Relaxed crystal structures

ScAuSn (F-43m), relaxed in r2SCANh:
{"group": "F-43m", "cell": {"a": 6.45}, "sites": [["Sc", "4a", 0, 0, 0], ["Sn", "4b", 0.5, 0.5, 0.5], ["Au", "4c", 0.25, 0.25, 0.25]]}

HfAuIn (F-43m), relaxed in r2SCAN:
{"group": "F-43m", "cell": {"a": 6.42}, "sites": [["Hf", "4a", 0, 0, 0], ["In", "4b", 0.5, 0.5, 0.5], ["Au", "4c", 0.25, 0.25, 0.25]]}

ScAuGe (F-43m), relaxed in r2SCAN:
{"group": "F-43m", "cell": {"a": 6.23}, "sites": [["Sc", "4a", 0, 0, 0], ["Ge", "4b", 0.5, 0.5, 0.5], ["Au", "4c", 0.25, 0.25, 0.25]]}

CaAuSb (F-43m), relaxed in r2SCAN:
{"group": "F-43m", "cell": {"a": 6.765}, "sites": [["Ca", "4a", 0, 0, 0], ["Sb", "4b", 0.5, 0.5, 0.5], ["Au", "4c", 0.25, 0.25, 0.25]]}

KAuTe (P63/mmc), relaxed in r2SCAN:
{"group": "P6_3/mmc", "cell": {"a": 4.712, "c": 9.775}, "sites": [["K", "2a", 0, 0, 0], ["Au", "2c", "1/3", "2/3", 0.25], ["Te", "2d", "1/3", "2/3", 0.75]]}

ThAuIn (F-43m), relaxed in r2SCAN:
{"group": "F-43m", "cell": {"a": 6.895}, "sites": [["Th", "4a", 0, 0, 0], ["In", "4b", 0.5, 0.5, 0.5], ["Au", "4c", 0.25, 0.25, 0.25]]}

HfAuIn (P-62m), relaxed in r2SCAN:
{"group": "P-62m", "cell": {"a": 7.148, "c": 4.11}, "sites": [["Hf", "3f", 0.412, 0, 0], ["Au", "1a", 0, 0, 0], ["Au", "2d", "1/3", "2/3", 0.5], ["In", "3g", 0.7415, 0, 0.5]]}

HfAuIn (P63mc), relaxed in r2SCAN:
{"group": "P6_3mc", "cell": {"a": 4.565, "c": 6.887}, "sites": [["Hf", "2a", 0, 0, 0], ["Au", "2b", "1/3", "2/3", 0.1562], ["In", "2b", "1/3", "2/3", 0.7568]]}
